Relaxed point defects in InTl2AlP4 (I-4)

Each is one defect in a periodic cell, named by the atoms that it adds and removes. Nearby atoms may have rearranged, and its site needn't be the most stable one. Unless it was free, the lattice is the bulk crystal's, which may come from another functional.

Tl in place of one P atom (Al6In6P23Tl13, charge -1, atomic moments summing to 0.5 μB), loosely relaxed in r2SCAN+rVV10:
48
Lattice="2.9188 -8.7564 -5.8227 2.9188 8.7564 -5.8227 8.7564 -2.9188 5.8227" pbc="T T T"
Tl 5.772 -2.841 -8.719
Al 8.726 -0.013 -8.645
P 7.418 -4.371 -7.372
P 4.24 4.433 -7.39
P 10.129 -1.395 -7.325
P 4.207 -1.331 -7.329
P 7.394 1.372 -7.297
In 2.96 -8.77 -5.793
Tl 5.92 -5.847 -5.836
In 2.964 -2.936 -5.809
In 8.816 -2.937 -5.785
Tl 5.861 -0.073 -5.795
P 4.394 1.588 -4.445
P 7.271 4.313 -4.364
P 4.508 -4.279 -4.299
P 10.397 -4.254 -4.323
P 7.259 -1.62 -4.315
P 13.068 -1.596 -4.306
P 10.389 1.603 -4.346
P 4.494 7.402 -4.276
P 7.172 -7.415 -4.16
Al 5.591 3.174 -3.238
Tl 2.938 -5.854 -2.932
Tl 8.855 -5.792 -2.936
Al 5.89 -2.924 -2.926
Al 11.635 -2.869 -2.899
Tl 2.957 0.042 -2.91
Tl 8.608 0.265 -2.885
Tl 8.821 5.745 -2.782
P 10.254 -1.47 -1.639
P 10.41 -7.375 -1.54
P 7.206 -4.311 -1.537
P 4.522 -1.554 -1.529
P 1.382 1.53 -1.479
P 10.436 4.233 -1.452
Tl 6.545 1.581 -1.438
Tl 2.885 -2.925 -0.075
Tl 8.822 -2.908 -0.064
In 11.585 -0.014 -0.097
Tl 8.724 2.704 -0.09
Tl 8.812 -8.739 -0.023
In 5.896 -5.857 -0.014
In 5.673 -0.271 0.355
P 10.203 -4.472 1.502
P 7.467 -1.444 1.627
P 10.22 1.322 1.564
Al 8.809 -5.795 2.867
Al 8.844 0.002 2.933

In in place of one P atom (Al6In7P23Tl12, charge -2), loosely relaxed in r2SCAN+rVV10:
48
Lattice="2.9188 -8.7564 -5.8227 2.9188 8.7564 -5.8227 8.7564 -2.9188 5.8227" pbc="T T T"
Tl 5.775 -2.842 -8.714
Al 8.74 -0.012 -8.665
Tl 5.835 2.894 -8.741
P 7.387 -4.337 -7.385
P 4.221 4.429 -7.384
P 10.127 -1.399 -7.332
P 4.228 -1.345 -7.306
P 7.398 1.365 -7.302
In 2.971 -8.737 -5.811
Tl 5.942 -5.838 -5.84
In 2.944 -2.94 -5.81
In 8.804 -2.943 -5.801
Tl 5.859 -0.039 -5.759
In 8.773 2.899 -5.796
P 4.398 1.636 -4.431
P 7.218 4.351 -4.389
P 4.484 -4.297 -4.303
P 10.366 -4.243 -4.29
P 7.236 -1.655 -4.317
P 13.052 -1.597 -4.312
P 10.337 1.571 -4.313
P 4.477 7.424 -4.284
P 7.19 -7.447 -4.209
Al 5.657 3.136 -3.13
Tl 8.798 -5.808 -2.943
Al 5.842 -2.932 -2.918
Al 11.671 -2.906 -2.885
Tl 2.973 0.049 -2.938
Tl 8.67 0.06 -2.813
Tl 8.806 5.725 -2.816
P 10.393 -7.374 -1.55
P 10.312 -1.558 -1.577
In 6.833 1.595 -1.554
P 7.167 -4.32 -1.521
P 4.506 -1.534 -1.537
P 1.395 1.55 -1.495
P 10.449 4.255 -1.452
Tl 2.879 -2.884 -0.101
In 11.572 0 -0.072
Tl 8.727 2.79 -0.056
Tl 8.784 -8.718 -0.022
Tl 8.769 -2.92 -0.023
In 5.825 -0.125 0.183
P 10.182 -4.488 1.511
P 7.416 -1.434 1.631
P 10.187 1.339 1.569
Al 8.787 -5.818 2.872
Al 8.824 -0.012 2.923

In in place of one P atom (Al6In7P23Tl12, charge -1, atomic moments summing to 0.5 μB), relaxed in r2SCAN+rVV10:
48
Lattice="2.9188 -8.7564 -5.8227 2.9188 8.7564 -5.8227 8.7564 -2.9188 5.8227" pbc="T T T"
Tl 5.803 -2.871 -8.702
Al 8.723 -0.016 -8.648
P 4.227 4.429 -7.377
P 7.432 -4.416 -7.348
P 4.226 -1.352 -7.321
P 10.122 -1.4 -7.328
P 7.388 1.372 -7.3
In 2.969 -8.751 -5.794
Tl 5.895 -5.85 -5.819
In 8.823 -2.95 -5.792
In 2.938 -2.928 -5.809
Tl 5.853 -0.055 -5.789
P 4.387 1.581 -4.412
P 10.377 1.588 -4.352
P 7.252 4.308 -4.354
P 4.482 -4.271 -4.298
P 10.381 -4.243 -4.284
P 7.24 -1.646 -4.333
P 13.065 -1.594 -4.303
P 4.485 7.401 -4.274
P 7.156 -7.418 -4.171
Al 5.626 3.121 -3.186
Tl 2.924 -5.849 -2.923
Tl 8.817 -5.804 -2.934
Al 5.861 -2.925 -2.916
Al 11.663 -2.882 -2.883
Tl 2.942 0.017 -2.902
Tl 8.681 0.131 -2.942
Tl 8.818 5.771 -2.822
P 10.282 -1.506 -1.596
P 10.396 -7.371 -1.547
P 7.185 -4.31 -1.53
P 4.495 -1.563 -1.521
P 1.375 1.544 -1.496
In 6.853 1.561 -1.493
P 10.444 4.274 -1.468
Tl 2.879 -2.928 -0.067
In 11.584 -0.004 -0.069
Tl 8.76 2.821 -0.051
Tl 8.81 -8.746 -0.035
In 5.875 -5.857 -0.005
Tl 8.772 -2.899 -0.037
In 5.699 -0.131 0.22
P 10.169 -4.474 1.503
P 7.408 -1.39 1.589
P 10.201 1.344 1.564
Al 8.791 -5.81 2.877
Al 8.817 0.002 2.915

In in place of one Tl atom (Al6In7P24Tl11, charge -2), relaxed in r2SCAN+rVV10:
48
Lattice="2.9188 -8.7564 -5.8227 2.9188 8.7564 -5.8227 8.7564 -2.9188 5.8227" pbc="T T T"
Tl 5.832 -2.912 -8.739
Al 8.753 -0.003 -8.718
Tl 5.838 2.905 -8.743
P 7.447 -4.482 -7.341
P 10.075 -1.362 -7.336
P 4.248 -1.334 -7.307
P 7.425 1.328 -7.31
P 4.229 4.471 -7.34
In 2.923 -8.755 -5.82
Tl 5.834 -5.834 -5.83
In 2.923 -2.914 -5.816
In 8.757 -2.92 -5.82
In 5.837 -0.003 -5.822
In 2.919 2.913 -5.82
In 8.748 2.915 -5.823
P 7.182 -7.449 -4.305
P 4.48 -4.231 -4.304
P 10.326 -4.227 -4.304
P 7.159 -1.608 -4.339
P 13.024 -1.614 -4.314
P 4.512 1.597 -4.337
P 10.325 1.616 -4.314
P 7.188 4.226 -4.311
P 4.488 7.448 -4.31
Tl 8.752 -5.839 -2.925
Al 5.833 -2.915 -2.906
Al 11.68 -2.92 -2.895
Tl 2.921 0.001 -2.938
Tl 8.748 -0.008 -2.941
Al 5.839 2.911 -2.906
Al 11.676 2.917 -2.902
P 10.373 -7.389 -1.52
P 7.14 -4.281 -1.519
P 4.523 -1.557 -1.514
P 10.356 -1.561 -1.518
P 1.316 1.556 -1.518
P 7.147 1.553 -1.513
P 10.366 4.279 -1.515
Tl 8.761 -8.748 -0.009
Tl 2.913 -2.921 -0.01
Tl 8.746 -2.922 -0.008
In 5.832 0.001 0.009
Tl 8.754 2.916 -0.009
P 10.102 -4.532 1.51
P 7.404 -1.306 1.515
P 10.112 1.308 1.516
Tl 5.836 -2.923 2.895
Al 8.761 -0.002 2.921

In in place of one Tl atom (Al6In7P24Tl11, charge -1, atomic moments summing to 0.5 μB), relaxed in r2SCAN+rVV10:
48
Lattice="2.9188 -8.7564 -5.8227 2.9188 8.7564 -5.8227 8.7564 -2.9188 5.8227" pbc="T T T"
Tl 5.834 -2.912 -8.736
Al 8.753 -0.002 -8.718
Tl 5.835 2.905 -8.741
P 7.436 -4.47 -7.345
P 10.087 -1.373 -7.341
P 4.262 -1.348 -7.311
P 7.412 1.342 -7.317
P 4.24 4.462 -7.344
Tl 5.835 -5.836 -5.831
In 2.923 -2.916 -5.816
In 8.758 -2.918 -5.819
In 5.839 -0.002 -5.822
In 2.917 2.914 -5.822
In 8.748 2.917 -5.824
P 7.195 -7.436 -4.3
P 4.468 -4.247 -4.299
P 10.313 -4.24 -4.301
P 7.175 -1.591 -4.332
P 13.039 -1.603 -4.31
P 4.496 1.581 -4.334
P 10.31 1.601 -4.31
P 7.201 4.24 -4.306
P 4.474 7.435 -4.305
Tl 8.753 -5.84 -2.924
Al 5.834 -2.917 -2.907
Al 11.682 -2.92 -2.896
Tl 2.921 0 -2.935
Tl 8.747 -0.006 -2.935
Al 5.838 2.912 -2.909
Al 11.675 2.918 -2.904
P 10.359 -7.379 -1.523
P 7.155 -4.294 -1.524
P 4.512 -1.547 -1.52
P 10.343 -1.55 -1.524
P 1.329 1.544 -1.524
P 7.157 1.543 -1.518
P 10.353 4.29 -1.52
Tl 8.761 -8.749 -0.007
Tl 2.913 -2.92 -0.009
Tl 8.747 -2.921 -0.007
In 0.005 0 0.001
In 5.831 0 0.007
Tl 8.754 2.916 -0.009
P 10.116 -4.519 1.514
P 7.39 -1.319 1.519
P 10.126 1.321 1.522
Tl 5.837 -2.922 2.898
Al 8.76 -0.001 2.919
